Relaxed surfaces of Cd2Pb2Sb3P (C2)

Miller indices refer to the conventional cell with roughly a = 14.3 Å, b = 6.5 Å, c = 6.4 Å, beta = 115.7°. A slab's termination, or an adsorbate's site, needn't be the most stable one. Unless it was free, the lattice is the bulk crystal's, which may come from another functional.

A (100) slab (8 Cd, 4 P, 8 Pb and 12 Sb atoms), relaxed in r2SCAN+rVV10 with the first 12 atoms held:
32
Lattice="9.1089 0 0 0.128 9.108 0 0 0 27.3265" pbc="T T F"
Cd 1.36 3.241 11.898
Cd 5.979 7.795 11.898
Pb 5.583 3.243 12.027
Pb 1.093 7.797 12.027
Sb 0.957 1.089 13.649
Sb 5.576 5.643 13.649
Sb 5.725 0.873 13.678
Sb 1.235 5.427 13.678
Pb 3.326 0.914 15.299
Pb 7.944 5.468 15.299
Cd 7.883 1.245 15.429
Cd 3.392 5.799 15.429
Sb 0.6 4.746 7.039
Sb 7.484 3.109 7.818
Pb 3.409 4.995 8.338
Cd 8.8 6.471 8.937
Pb 0.172 1.331 9.302
Cd 3.29 0.898 9.869
P 3.459 3.283 10.441
Sb 3.512 7.348 10.352
Sb 7.96 3.976 10.474
P 8.1 8.302 10.455
P 8.203 3.33 16.902
P 3.251 7.899 16.856
Sb 3.219 3.299 16.984
Sb 7.688 7.942 16.996
Cd 5.892 3.377 17.631
Cd 1.079 8.582 18.034
Pb 5.124 8.031 18.736
Pb 0.918 3.854 18.902
Sb 4.149 1.82 19.448
Sb 1.483 1.181 20.186

A (100) slab (4 Cd, 2 P, 4 Pb and 6 Sb atoms), relaxed in r2SCAN+rVV10 with the first 8 atoms held:
16
Lattice="6.3956 0 0 0 6.486 0 0 0 25.6761" pbc="T T F"
Cd 1.748 0.001 10.247
Pb 4.711 3.01 10.377
Sb 0.103 1.446 12.027
Sb 2.997 4.689 11.998
Pb 4.785 6.253 13.649
Cd 1.353 3.244 13.778
Sb 3.1 1.547 15.232
P 6.298 4.749 15.232
Pb 1.3 2.203 7.103
Cd 5.36 0.281 8.057
Sb 0.292 4.46 8.735
P 3.262 1.439 8.788
Cd 4.223 4.015 16.482
Pb 0.903 0.127 16.85
Sb 4.451 1.186 17.803
Sb 3.026 5.365 18.595

A (110) slab (6 Cd, 3 P, 6 Pb and 9 Sb atoms), relaxed in r2SCAN+rVV10 with the first 11 atoms held:
24
Lattice="6.3956 0 0 -3.1005 7.2093 0 0 0 30.936" pbc="T T F"
Sb 0 2.155 12.14
Cd -1.748 4.217 13.003
Sb -0.103 6.456 13.493
Cd 1.748 1.62 14.311
P 3.198 3.595 15
Pb 1.684 5.686 15.631
Sb 0.103 0.68 16.402
Pb 4.711 2.857 17.056
Sb 0 5.072 17.933
Cd -1.748 7.134 18.796
Sb 2.997 2.165 19.285
Sb 0.424 3.502 7.207
Cd 4.846 1.871 8.018
Cd -0.902 5.454 8.701
P 3.133 0.6 9.237
Pb 1.61 2.769 9.798
Sb 3.423 4.944 10.546
Pb 1.643 7.127 11.292
Cd 1.615 4.409 20.199
P 3.038 6.465 20.704
Pb 4.935 1.509 21.403
Pb -1.142 5.887 21.978
Sb 0.727 3.115 22.589
Sb 2.656 1.205 23.351

A (001) slab (6 Cd, 3 P, 6 Pb and 9 Sb atoms), relaxed in r2SCAN+rVV10 with the first 11 atoms held:
24
Lattice="6.486 0 0 -3.243 7.1463 0 0 0 30.7629" pbc="T T F"
Sb 4.79 2.775 12.028
Cd 0.001 4.843 12.972
Sb -1.797 6.963 13.338
Pb 3.01 2.079 14.233
P 1.506 4.162 14.909
Pb 3.01 6.245 15.586
Sb 4.689 1.362 16.481
Cd 0.001 3.481 16.847
Sb -1.696 5.549 17.791
Cd 3.244 0.471 18.735
Sb 1.446 2.591 19.101
Sb 4.372 4.29 7.415
Pb -0.164 6.581 7.995
Cd -0.156 2.601 8.181
P 1.562 1.291 9.354
Pb 2.98 3.532 9.862
Sb 1.177 5.696 10.551
Cd -0.166 0.535 11.11
Pb 3.16 4.667 20.058
P 1.75 6.895 20.543
Pb -0.175 1.962 21.425
Cd 3.224 0.007 22.234
Sb 4.133 3.699 22.675
Sb 2.01 2.025 23.588

A (10-1) slab (8 Cd, 4 P, 8 Pb and 12 Sb atoms), relaxed in r2SCAN+rVV10 with the first 12 atoms held:
32
Lattice="6.486 0 0 0 12.8789 0 0 0 27.2097" pbc="T T F"
Cd 3.244 4.867 11.835
Pb 6.253 7.903 11.944
Pb 3.01 11.174 12.068
Cd 0.001 1.331 12.177
Sb 4.689 3.063 13.453
Sb 1.547 6.294 13.605
P 1.506 12.734 13.605
Sb 4.689 9.526 13.757
Cd 0.001 11.258 15.033
Pb 3.01 1.415 15.142
Pb 6.253 4.686 15.265
Cd 3.244 7.722 15.374
P 3.069 0.179 7.039
Cd 0.887 12.231 7.909
Sb 4.691 11.405 8.118
Pb 5.895 4.492 8.552
Pb 3.538 2.171 8.833
Cd 3.215 8.052 9.818
Sb 1.181 9.824 10.144
P 4.819 6.275 10.377
Sb 4.704 0.02 10.51
Sb 1.302 3.227 10.454
Sb 1.241 9.307 16.743
P 4.69 6.119 16.797
Sb 4.578 12.441 16.808
Sb 1.15 2.834 16.998
Pb 3.616 9.978 18.163
Cd 5.57 1.48 18.511
Pb 6.244 7.447 18.559
Cd 4.206 4.574 18.801
Sb 1.438 4.857 18.975
Sb 6.018 3.379 20.499

A (20-1) slab (12 Cd, 6 P, 12 Pb and 18 Sb atoms), relaxed in r2SCAN+rVV10 with the first 22 atoms held:
48
Lattice="7.9267 0 0 -2.6194 11.8367 0 0 0 31.5" pbc="T T F"
Pb 0.75 3.473 12.125
Pb 3.404 9.392 12.125
Sb 5.962 2.74 12.903
Sb 0.689 8.658 12.903
Pb 4.704 5.255 13.681
Pb -0.569 11.173 13.681
Sb 1.987 4.632 14.468
Sb 4.641 10.551 14.468
Cd 5.722 0.987 15.121
Cd 0.449 6.905 15.121
P 3.323 0.414 15.75
P 5.976 6.333 15.75
Cd 2.155 2.587 16.378
Cd 4.808 8.505 16.378
Sb 7.36 2.223 17.032
Sb 2.087 8.141 17.032
Pb 6.018 4.666 17.819
Pb 0.745 10.584 17.819
Sb 3.303 3.932 18.597
Sb -1.97 9.85 18.597
Pb 7.318 0.529 19.375
Pb 2.045 6.447 19.375
Sb 5.489 6.988 8.078
Sb -0.518 9.059 8.124
Pb -0.802 4.325 8.182
Pb 2.467 7.885 8.747
Cd -2.275 10.714 9.528
P 3.154 10.362 9.643
Sb 5.276 2.912 10.119
P 0.753 5.255 10.146
Cd 4.182 0.346 10.18
Cd 3.197 4.716 10.185
Cd -0.338 7.607 10.593
Sb 4.783 6.952 11.051
Sb 1.65 0.788 11.157
Sb 4.507 0.152 20.134
Sb -0.477 5.581 20.654
Cd 6.097 8.098 20.815
Cd 2.908 2.508 21.045
P 3.592 7.549 21.265
Cd 2.114 9.561 21.451
P 0.602 1.337 21.569
Cd 6.619 3.035 22.052
Pb 5.224 10.721 22.684
Sb -0.159 9.175 23.064
Sb 4.204 3.375 23.357
Sb -0.025 6.34 23.398
Pb 3.083 6.174 23.495
